Relaxed crystal structures

Ge2AsTe6 (C2/c), relaxed in r2SCAN+rVV10:
{"group": "C2/c", "cell": {"a": 13.965, "b": 11.479, "c": 7.166, "beta": 117.08}, "sites": [["Ge", "8f", 0.2152, 0.0804, 0.4698], ["As", "4e", 0, 0.4194, 0.25], ["Te", "8f", 0.0732, 0.089, 0.0262], ["Te", "8f", 0.1303, 0.2791, 0.5737], ["Te", "8f", 0.1516, 0.3964, 0.081]]}

Ge2AsTe6 (C2/c), relaxed in r2SCAN:
{"group": "C2/c", "cell": {"a": 13.967, "b": 11.681, "c": 7.25, "beta": 116.36}, "sites": [["Ge", "8f", 0.2164, 0.0817, 0.4689], ["As", "4e", 0, 0.415, 0.25], ["Te", "8f", 0.0727, 0.0858, 0.0235], ["Te", "8f", 0.1262, 0.2795, 0.5647], ["Te", "8f", 0.16, 0.3952, 0.0965]]}
